Relaxed structures: R-3m SmSI(0001) on P63/mmc MoTe2(0001)

4 cells of SmSI(0001) on 7 of MoTe2(0001), with [2-1-10] along [5-4-10]; the film is strained by +2.9% and +2.9% in the plane and −2.1% along its normal. The learned potential PET-MAD placed the film on the substrate, for up to three pairs of terminations. DFT then relaxed up to 6 Å on each side of the interface, with the rest of the substrate held and the rest of the film rigid, and the same atoms of each slab alone.

The interface (16 I, 28 Mo, 16 S, 16 Sm and 56 Te atoms), relaxed in r2SCAN+rVV10:
132
Lattice="-1.7729 9.2123 0 -7.0916 -6.1415 0 0 0 60.48" pbc="T T F"
Te -7.097 -2.047 7.092
Te -3.551 -2.047 7.092
Te -5.324 1.024 7.092
Te -1.778 1.024 7.092
Te -7.097 4.094 7.092
Te -3.551 4.094 7.092
Te -1.778 7.165 7.092
Mo -7.099 -4.094 8.882
Mo -5.326 -1.023 8.882
Mo -1.78 -1.023 8.882
Mo -7.099 2.048 8.882
Mo -3.553 2.048 8.882
Mo -5.326 5.119 8.882
Mo -1.78 5.119 8.882
Te -7.098 -2.047 10.676
Te -3.552 -2.047 10.676
Te -5.325 1.023 10.676
Te -1.779 1.023 10.676
Te -7.098 4.094 10.676
Te -3.552 4.094 10.676
Te -1.779 7.165 10.676
Te -7.092 -4.094 14.154
Te -5.319 -1.024 14.154
Te -1.773 -1.024 14.154
Te -7.092 2.047 14.154
Te -3.546 2.047 14.154
Te -5.319 5.118 14.154
Te -1.773 5.118 14.154
Mo -7.092 -2.047 15.949
Mo -3.546 -2.047 15.949
Mo -5.319 1.024 15.949
Mo -1.773 1.024 15.949
Mo -7.092 4.094 15.949
Mo -3.546 4.094 15.949
Mo -1.773 7.165 15.949
Te -7.092 -4.094 17.744
Te -5.319 -1.024 17.744
Te -1.773 -1.024 17.744
Te -7.092 2.047 17.744
Te -3.546 2.047 17.744
Te -5.319 5.118 17.744
Te -1.773 5.118 17.744
Te -7.092 -2.047 21.273
Te -3.546 -2.047 21.273
Te -5.319 1.024 21.273
Te -1.773 1.024 21.273
Te -7.092 4.094 21.273
Te -3.546 4.094 21.273
Te -1.773 7.165 21.273
Mo -7.092 -4.094 23.069
Mo -5.319 -1.024 23.069
Mo -1.773 -1.024 23.069
Mo -7.092 2.047 23.069
Mo -3.546 2.047 23.069
Mo -5.319 5.118 23.069
Mo -1.773 5.118 23.069
Te -7.092 -2.047 24.864
Te -3.546 -2.047 24.864
Te -5.319 1.024 24.864
Te -1.773 1.024 24.864
Te -7.092 4.094 24.864
Te -3.546 4.094 24.864
Te -1.773 7.165 24.864
Te -7.087 -4.093 28.325
Te -5.311 -1.019 28.333
Te -1.768 -1.03 28.335
Te -7.088 2.046 28.334
Te -3.547 2.049 28.332
Te -5.312 5.125 28.335
Te -1.777 5.122 28.333
Mo -7.092 -2.041 30.115
Mo -3.543 -2.044 30.135
Mo -5.317 1.025 30.13
Mo -1.772 1.019 30.116
Mo -7.083 4.095 30.12
Mo -3.547 4.093 30.131
Mo -1.768 7.165 30.132
Te -7.089 -4.088 31.885
Te -5.327 -1.022 31.92
Te -1.761 -1.018 31.923
Te -3.535 2.039 31.917
Te -7.085 2.058 31.923
Te -5.32 5.124 31.926
Te -1.773 5.111 31.918
I -7.088 -4.305 35.721
I -3.546 -1.231 35.672
I -7.968 0.323 35.675
I -4.429 3.387 35.675
Sm -6.2 -1.735 37.619
Sm -2.656 1.333 37.619
Sm -7.087 2.87 37.621
Sm -3.542 5.941 37.615
S -4.425 -3.781 38.298
S -0.884 -0.717 38.298
S -5.313 0.822 38.296
S -1.771 3.896 38.294
S -6.201 -1.738 40.372
S -2.656 1.333 40.372
S -7.088 2.868 40.372
S -3.542 5.939 40.372
Sm -4.429 -3.784 41.068
Sm -0.883 -0.713 41.068
Sm -5.315 0.822 41.068
Sm -1.769 3.893 41.068
I -7.088 -4.295 43.03
I -3.542 -1.225 43.03
I -7.974 0.311 43.03
I -4.428 3.382 43.03
I -6.2 -1.736 46.327
I -2.654 1.334 46.327
I -7.087 2.87 46.327
I -3.541 5.941 46.327
Sm -4.428 -3.785 48.287
Sm -0.882 -0.714 48.287
Sm -5.314 0.822 48.287
Sm -1.768 3.892 48.287
S -7.087 -4.296 48.983
S -3.541 -1.226 48.983
S -7.973 0.31 48.983
S -4.427 3.38 48.983
S -4.429 -3.786 51.002
S -0.883 -0.715 51.002
S -5.315 0.821 51.002
S -1.769 3.891 51.002
Sm -7.088 -4.299 51.659
Sm -3.543 -1.228 51.659
Sm -7.975 0.307 51.659
Sm -4.429 3.378 51.659
I -6.202 -1.738 53.538
I -2.657 1.333 53.538
I -7.089 2.868 53.538
I -3.543 5.939 53.538

The strained slab of R-3m SmSI(0001) alone (16 I, 16 S and 16 Sm atoms), relaxed in r2SCAN+rVV10:
48
Lattice="-1.7729 9.2123 0 -7.0916 -6.1415 0 0 0 32" pbc="T T F"
I -7.086 -4.294 6.993
I -3.54 -1.223 6.993
I -7.972 0.312 6.993
I -4.426 3.383 6.993
Sm -6.2 -1.736 8.932
Sm -2.654 1.335 8.932
Sm -7.086 2.87 8.932
Sm -3.54 5.941 8.932
S -4.427 -3.783 9.616
S -0.881 -0.712 9.616
S -5.313 0.823 9.616
S -1.767 3.894 9.616
S -6.199 -1.737 11.695
S -2.653 1.334 11.695
S -7.086 2.869 11.695
S -3.54 5.94 11.695
Sm -4.426 -3.783 12.391
Sm -0.881 -0.712 12.391
Sm -5.313 0.823 12.391
Sm -1.767 3.894 12.391
I -7.085 -4.295 14.353
I -3.54 -1.224 14.353
I -7.972 0.312 14.353
I -4.426 3.382 14.353
I -6.198 -1.736 17.65
I -2.652 1.335 17.65
I -7.084 2.871 17.65
I -3.539 5.941 17.65
Sm -4.426 -3.784 19.61
Sm -0.88 -0.713 19.61
Sm -5.312 0.822 19.61
Sm -1.766 3.893 19.61
S -7.085 -4.296 20.306
S -3.539 -1.225 20.306
S -7.971 0.31 20.306
S -4.425 3.381 20.306
S -4.427 -3.785 22.325
S -0.881 -0.714 22.325
S -5.313 0.821 22.325
S -1.767 3.892 22.325
Sm -7.086 -4.298 22.982
Sm -3.541 -1.228 22.982
Sm -7.973 0.308 22.982
Sm -4.427 3.379 22.982
I -6.2 -1.737 24.861
I -2.655 1.334 24.861
I -7.087 2.869 24.861
I -3.541 5.94 24.861
